Relaxed structures from a DFT study of interstitial Cu at the coherent twin boundary on (111) in SiC (F-43m)

They can include metastable forms and reference structures, such as a clean host or a free molecule. Learned potentials proposed many of the starting structures, and made any amorphous part.

A guest at one site (C168CuSi168, charge +1), relaxed in r2SCAN:
337
Lattice="9.2414 -5.3355 0 0 10.671 0 0 0 35.2273" pbc="T T T"
Si 7.702 -2.67 0.01
Si 3.082 -0.003 0.009
Si 6.163 -0.004 0.01
Si 1.54 2.667 0.009
Si 4.62 2.665 0.01
Si 7.698 2.664 0.01
Si 0 5.336 0.01
Si 3.08 5.336 0.01
Si 6.158 5.332 0.01
Si 9.24 5.332 0.009
Si 1.54 8.002 0.01
Si 4.623 8 0.01
C 7.702 -2.671 1.888
C 3.08 -0.002 1.888
C 6.162 -0.003 1.888
C 1.54 2.665 1.888
C 4.62 2.665 1.888
C 7.7 2.665 1.888
C 0 5.334 1.888
C 3.08 5.334 1.888
C 6.16 5.332 1.888
C 1.54 8.001 1.888
C 4.622 8 1.888
C 0 10.669 1.887
Si 4.621 -0.892 2.52
Si 7.702 -0.892 2.52
Si 0 1.776 2.52
Si 3.08 1.776 2.52
Si 6.161 1.776 2.52
Si 1.54 4.444 2.52
Si 4.62 4.444 2.52
Si 7.701 4.443 2.52
Si 0 7.112 2.52
Si 3.081 7.112 2.52
Si 6.161 7.111 2.52
Si 1.54 9.78 2.52
C 4.621 -0.892 4.4
C 7.701 -0.892 4.4
C 0 1.776 4.4
C 3.08 1.776 4.4
C 6.161 1.776 4.4
C 1.54 4.444 4.4
C 4.62 4.444 4.4
C 7.701 4.444 4.4
C 0 7.112 4.4
C 3.08 7.112 4.4
C 6.161 7.111 4.4
C 1.54 9.779 4.4
Si 6.161 -1.781 5.03
Si 1.54 0.887 5.03
Si 4.621 0.886 5.03
Si 7.701 0.887 5.03
Si 0 3.554 5.03
Si 3.08 3.554 5.03
Si 6.161 3.554 5.03
Si 1.54 6.222 5.03
Si 4.621 6.222 5.03
Si 7.701 6.222 5.03
Si 0 8.89 5.03
Si 3.08 8.89 5.03
C 6.161 -1.781 6.911
C 1.54 0.886 6.912
C 4.621 0.886 6.911
C 7.701 0.886 6.911
C 0 3.554 6.911
C 3.08 3.554 6.911
C 6.161 3.554 6.911
C 1.54 6.222 6.911
C 4.621 6.222 6.911
C 7.701 6.222 6.911
C 0 8.89 6.911
C 3.08 8.89 6.911
Si 7.701 -2.671 7.545
Si 3.08 -0.003 7.545
Si 6.161 -0.003 7.545
Si 1.54 2.665 7.545
Si 4.621 2.665 7.545
Si 7.701 2.665 7.545
Si 0 5.333 7.545
Si 3.08 5.333 7.545
Si 6.161 5.333 7.545
Si 1.54 8 7.545
Si 4.621 8 7.545
Si 0 10.668 7.545
C 7.701 -2.671 9.434
C 3.08 -0.003 9.434
C 6.161 -0.003 9.434
C 1.54 2.665 9.434
C 4.621 2.665 9.434
C 7.701 2.665 9.434
C 0 5.333 9.434
C 3.08 5.333 9.434
C 6.161 5.333 9.434
C 1.54 8 9.434
C 4.621 8 9.434
C 0 10.668 9.434
Si 6.161 -1.781 10.059
Si 1.54 0.886 10.059
Si 4.621 0.886 10.059
Si 7.701 0.886 10.059
Si 0 3.554 10.059
Si 3.08 3.554 10.059
Si 6.161 3.554 10.059
Si 1.54 6.222 10.059
Si 4.621 6.222 10.059
Si 7.701 6.222 10.059
Si 0 8.89 10.059
Si 3.08 8.89 10.059
C 6.161 -1.781 11.944
C 1.54 0.886 11.944
C 4.621 0.886 11.944
C 7.701 0.886 11.944
C 0 3.554 11.944
C 3.08 3.554 11.944
C 6.161 3.554 11.944
C 1.54 6.222 11.944
C 4.621 6.222 11.944
C 7.701 6.222 11.944
C 0 8.89 11.944
C 3.08 8.89 11.944
Si 4.621 -0.892 12.57
Si 7.701 -0.892 12.57
Si 0 1.776 12.569
Si 3.08 1.776 12.569
Si 6.161 1.776 12.57
Si 1.54 4.443 12.57
Si 4.621 4.443 12.57
Si 7.701 4.443 12.57
Si 0 7.111 12.57
Si 3.08 7.111 12.57
Si 6.161 7.111 12.57
Si 1.54 9.779 12.569
C 4.621 -0.892 14.457
C 7.701 -0.892 14.457
C 0 1.776 14.457
C 3.08 1.776 14.457
C 6.161 1.776 14.457
C 1.54 4.443 14.457
C 4.621 4.443 14.457
C 7.701 4.443 14.457
C 0 7.111 14.457
C 3.08 7.111 14.457
C 6.161 7.111 14.457
C 1.54 9.779 14.457
Si 7.701 -2.671 15.08
Si 3.08 -0.003 15.08
Si 6.161 -0.003 15.08
Si 1.54 2.665 15.08
Si 4.621 2.665 15.08
Si 7.701 2.665 15.08
Si 0 5.333 15.08
Si 3.08 5.333 15.08
Si 6.161 5.333 15.08
Si 1.54 8 15.08
Si 4.621 8 15.08
Si 0 10.668 15.08
C 7.701 -2.671 16.969
C 3.08 -0.003 16.969
C 6.161 -0.003 16.97
C 1.54 2.665 16.969
C 4.62 2.665 16.969
C 7.701 2.665 16.97
C 0 5.333 16.97
C 3.08 5.333 16.97
C 6.161 5.333 16.969
C 1.54 8.001 16.969
C 4.621 8 16.969
C 0 10.668 16.969
Si 6.161 -1.781 17.591
Si 1.54 0.886 17.591
Si 4.621 0.886 17.591
Si 7.701 0.886 17.591
Si 0 3.554 17.591
Si 3.08 3.554 17.591
Si 6.161 3.554 17.591
Si 1.54 6.222 17.591
Si 4.621 6.222 17.591
Si 7.701 6.222 17.591
Si 0 8.89 17.591
Si 3.08 8.89 17.591
C 6.161 -1.782 19.482
C 1.54 0.887 19.483
C 4.621 0.886 19.482
C 7.701 0.887 19.482
C 0 3.554 19.482
C 3.08 3.554 19.482
C 6.16 3.554 19.482
C 1.54 6.223 19.482
C 4.621 6.222 19.482
C 7.701 6.222 19.482
C 0 8.89 19.482
C 3.081 8.89 19.482
Si 4.621 -0.892 20.102
Si 7.701 -0.892 20.102
Si 0 1.776 20.102
Si 3.08 1.776 20.102
Si 6.161 1.775 20.102
Si 1.54 4.445 20.102
Si 4.62 4.444 20.102
Si 7.7 4.443 20.102
Si 0 7.112 20.102
Si 3.081 7.112 20.102
Si 6.161 7.111 20.102
Si 1.54 9.779 20.102
C 4.623 -0.893 21.995
C 7.702 -0.891 21.995
C 0 1.776 21.996
C 3.081 1.776 21.996
C 6.161 1.775 21.995
C 1.54 4.446 21.995
C 4.62 4.444 21.995
C 7.699 4.443 21.994
C -0.001 7.112 21.995
C 3.081 7.112 21.995
C 6.161 7.111 21.995
C 1.54 9.779 21.996
Si 7.7 -2.67 22.612
Si 3.083 -0.004 22.61
Si 6.163 -0.003 22.614
Si 1.54 2.669 22.61
Si 4.622 2.666 22.612
Si 7.699 2.664 22.614
Si 0 5.335 22.614
Si 3.08 5.335 22.614
Si 6.159 5.332 22.614
Si 9.238 5.331 22.61
Si 1.54 8 22.612
Si 4.622 8 22.614
C 7.698 -2.668 24.506
C 3.085 -0.005 24.505
C 6.164 -0.003 24.508
C 1.54 2.671 24.505
C 4.624 2.667 24.506
C 7.699 2.664 24.508
C 0 5.336 24.508
C 3.081 5.336 24.508
C 6.158 5.332 24.508
C 9.237 5.331 24.505
C 1.54 7.998 24.506
C 4.623 7.999 24.508
Si 6.159 -1.78 25.137
Si 9.234 -1.775 25.124
Si 1.54 0.887 25.1
Si 4.629 0.89 25.124
Si 7.701 0.887 25.137
Si 9.24 3.546 25.124
Si 3.087 3.56 25.124
Si 6.162 3.556 25.137
Si 1.54 6.221 25.137
Si 4.621 6.223 25.137
Si 7.693 6.226 25.124
Si 3.082 8.881 25.124
C 6.161 -1.781 27.04
C 9.222 -1.762 27.026
C 1.54 0.887 26.967
C 4.647 0.894 27.026
C 7.701 0.887 27.039
C 9.234 3.529 27.026
C 3.099 3.574 27.026
C 6.161 3.555 27.04
C 1.54 6.223 27.04
C 4.621 6.223 27.039
C 7.675 6.23 27.026
C 3.087 8.865 27.026
Si 3.163 -0.05 27.596
Si 1.54 2.761 27.596
Si 9.159 5.286 27.596
Si 7.696 -2.667 27.664
Si 6.175 -0.006 27.669
Si 9.237 0.012 27.669
Si 4.625 2.669 27.664
Si 7.691 2.655 27.669
Si 3.085 5.348 27.669
Si 6.147 5.33 27.669
Si 1.54 7.996 27.664
Si 4.631 7.991 27.669
Cu 1.54 0.887 28.946
C 7.676 -2.655 29.556
C 3.148 -0.041 29.585
C 6.167 -0.001 29.56
C 9.238 0.002 29.56
C 1.54 2.743 29.585
C 4.646 2.68 29.556
C 7.699 2.66 29.56
C 3.084 5.338 29.56
C 6.155 5.334 29.56
C 9.174 5.295 29.585
C 1.54 7.972 29.556
C 4.623 7.996 29.56
Si 4.653 -0.91 30.208
Si 7.7 -0.879 30.198
Si 6.172 1.771 30.198
Si 9.231 1.77 30.198
Si 7.669 4.426 30.208
Si 1.54 4.481 30.208
Si 4.622 4.457 30.198
Si 3.091 7.105 30.198
Si 6.15 7.107 30.198
Si 9.155 -3.509 30.264
Si 3.167 1.826 30.264
Si 1.54 9.681 30.264
C 9.234 -3.555 32.111
C 4.628 -0.896 32.089
C 7.703 -0.891 32.082
C 3.087 1.78 32.111
C 6.161 1.775 32.082
C 9.24 1.778 32.082
C 4.619 4.445 32.082
C 7.694 4.44 32.089
C 1.54 4.453 32.089
C 3.082 7.113 32.082
C 6.161 7.11 32.082
C 1.54 9.772 32.111
Si 6.167 -1.784 32.723
Si 1.54 0.887 32.726
Si 4.632 0.88 32.731
Si 7.701 0.887 32.719
Si 9.23 3.549 32.731
Si 0 3.568 32.731
Si 3.08 3.568 32.731
Si 6.155 3.552 32.723
Si 1.54 6.229 32.723
Si 4.621 6.223 32.719
Si 7.69 6.216 32.731
Si 3.092 8.884 32.731
C 6.164 -1.782 34.601
C 1.54 0.887 34.601
C 4.623 0.885 34.605
C 7.701 0.887 34.599
C 0 3.558 34.605
C 3.08 3.558 34.605
C 6.158 3.553 34.601
C 9.239 3.554 34.605
C 1.54 6.226 34.601
C 4.621 6.223 34.599
C 7.699 6.221 34.605
C 3.083 8.889 34.605
